Relaxed surfaces of MgPd4 (I4/m)

Miller indices refer to the conventional cell with roughly a = 6.2 Å, c = 3.9 Å. A slab's termination, or an adsorbate's site, needn't be the most stable one. Unless it was free, the lattice is the bulk crystal's, which may come from another functional.

A (121) slab (6 Mg and 24 Pd atoms), relaxed in r2SCAN:
30
Lattice="4.7974 0 0 -2.3372 6.9595 0 0 0 25.6661" pbc="T T F"
Mg 3.972 1.348 7.148
Pd 1.588 2.748 7.19
Pd -0.799 4.132 7.186
Pd 1.604 5.494 7.204
Pd -0.794 6.901 7.195
Pd 0.791 1.361 9.434
Pd 3.204 2.762 9.433
Mg 0.81 4.152 9.416
Pd 0.836 6.945 9.428
Pd -1.576 5.538 9.458
Mg 0 0 11.688
Pd 2.421 1.388 11.697
Pd 0.028 2.787 11.691
Pd 2.432 4.163 11.715
Pd 0.041 5.568 11.706
Pd 1.612 0.025 13.975
Pd 4.016 1.424 13.969
Mg 1.64 2.812 13.978
Pd -0.738 4.203 13.961
Pd 1.668 5.609 13.951
Pd 3.233 0.05 16.233
Pd 0.849 1.451 16.232
Pd 3.265 2.826 16.238
Pd 0.879 4.233 16.208
Mg -1.508 5.62 16.25
Pd 0.052 0.064 18.476
Mg 2.465 1.464 18.518
Pd 0.097 2.87 18.471
Pd 2.496 4.278 18.462
Pd 0.102 5.64 18.481

A (231) slab (14 Mg and 56 Pd atoms), relaxed in r2SCAN:
70
Lattice="9.5947 0 0 -0.6971 10.031 0 0 0 25.3302" pbc="T T F"
Mg 8.86 9.927 7.368
Pd 1.632 8.608 7.573
Pd 6.491 8.593 7.607
Pd 4.063 7.3 7.903
Pd 8.863 7.261 7.878
Pd 1.657 5.937 8.12
Pd 6.459 5.934 8.162
Pd 4.048 4.637 8.448
Pd 8.847 4.602 8.424
Mg 6.439 3.247 8.688
Mg 1.642 3.252 8.669
Pd 8.827 1.898 9.031
Pd 4.029 1.939 9.055
Pd 1.646 0.59 9.308
Pd 6.415 0.561 9.317
Pd 3.338 9.295 9.601
Pd 8.082 9.239 9.739
Pd 0.899 7.893 10.032
Pd 5.673 7.863 10.078
Mg 3.266 6.516 10.292
Mg 8.066 6.495 10.31
Pd 0.865 5.146 10.598
Pd 5.65 5.136 10.646
Pd 3.24 3.775 10.937
Pd 8.04 3.776 10.921
Pd 0.843 2.435 11.214
Pd 5.637 2.434 11.231
Pd 3.237 1.068 11.558
Pd 8.026 1.081 11.574
Mg 0.137 9.77 11.881
Mg 4.931 9.772 11.865
Pd 2.529 8.417 12.178
Pd 7.303 8.396 12.243
Pd 0.105 7.049 12.508
Pd 4.894 7.033 12.554
Pd 2.486 5.697 12.776
Pd 7.276 5.681 12.822
Pd 0.078 4.333 13.088
Pd 4.852 4.313 13.152
Mg 7.243 2.959 13.45
Mg 2.449 2.958 13.465
Pd 0.051 1.618 13.756
Pd 4.841 1.631 13.773
Pd 2.441 0.265 14.099
Pd 7.234 0.263 14.116
Pd 4.141 8.954 14.393
Pd 8.935 8.953 14.409
Pd 1.73 7.594 14.684
Pd 6.515 7.583 14.732
Mg 4.114 6.214 15.038
Mg 8.909 6.235 15.02
Pd 6.481 4.836 15.299
Pd 1.707 4.867 15.252
Pd 8.893 3.49 15.591
Pd 4.042 3.435 15.729
Pd 1.662 2.137 16.013
Pd 6.432 2.109 16.023
Pd 4.049 0.759 16.275
Pd 8.846 0.8 16.299
Mg 0.942 9.483 16.643
Mg 5.738 9.477 16.661
Pd 3.333 8.092 16.882
Pd 8.128 8.128 16.906
Pd 0.922 6.796 17.169
Pd 5.724 6.793 17.21
Pd 3.318 5.43 17.427
Pd 8.112 5.468 17.452
Pd 0.889 4.137 17.723
Pd 5.749 4.122 17.757
Mg 8.115 2.802 17.962

A (001) slab (6 Mg and 24 Pd atoms), relaxed in r2SCAN:
30
Lattice="6.1775 0 0 0 6.1775 0 0 0 24.2372" pbc="T T F"
Mg 0 0 7.178
Pd 2.475 1.241 7.219
Pd 4.937 2.475 7.219
Pd 1.241 3.702 7.219
Pd 3.702 4.937 7.219
Pd 4.33 0.607 9.144
Pd 0.607 1.848 9.144
Mg 3.089 3.089 9.142
Pd 5.57 4.33 9.144
Pd 1.848 5.57 9.144
Mg 0 0 11.124
Pd 2.464 1.232 11.128
Pd 4.946 2.464 11.128
Pd 1.232 3.714 11.128
Pd 3.714 4.946 11.128
Pd 4.321 0.625 13.109
Pd 0.625 1.857 13.109
Mg 3.089 3.089 13.113
Pd 5.553 4.321 13.109
Pd 1.857 5.553 13.109
Mg 0 0 15.095
Pd 2.481 1.241 15.094
Pd 4.937 2.481 15.094
Pd 1.241 3.696 15.094
Pd 3.696 4.937 15.094
Pd 4.329 0.613 17.018
Pd 0.613 1.848 17.018
Pd 5.564 4.329 17.018
Pd 1.848 5.564 17.018
Mg 3.089 3.089 17.059

A (310) slab (6 Mg and 24 Pd atoms), relaxed in r2SCAN:
30
Lattice="3.9669 0 0 1.9834 9.7675 0 0 0 24.1007" pbc="T T F"
Mg 3.967 1.961 7.184
Pd 1.983 3.937 7.215
Pd 3.967 5.92 7.245
Pd 1.983 7.8 7.206
Pd 3.967 9.672 7.228
Pd 3.967 0.003 9.108
Pd 1.983 1.938 9.074
Pd 3.967 3.9 9.111
Mg 3.967 7.804 9.14
Pd 1.983 5.859 9.164
Pd 1.983 0.008 11.062
Pd 3.967 1.944 11.067
Mg 1.983 3.88 11.057
Pd 3.967 5.862 11.073
Pd 1.983 7.84 11.107
Mg 3.967 0.027 13.044
Pd 1.983 1.963 13.033
Pd 3.967 3.899 13.039
Pd 1.983 5.834 12.994
Pd 3.967 7.812 13.028
Pd 1.983 7.815 14.936
Pd 1.983 0.007 14.99
Pd 3.967 1.969 15.026
Pd 1.983 3.904 14.993
Mg 3.967 5.87 14.96
Mg 1.983 1.946 16.916
Pd 3.967 4.002 16.873
Pd 1.983 5.875 16.895
Pd 3.967 7.755 16.856
Pd 1.983 9.738 16.886
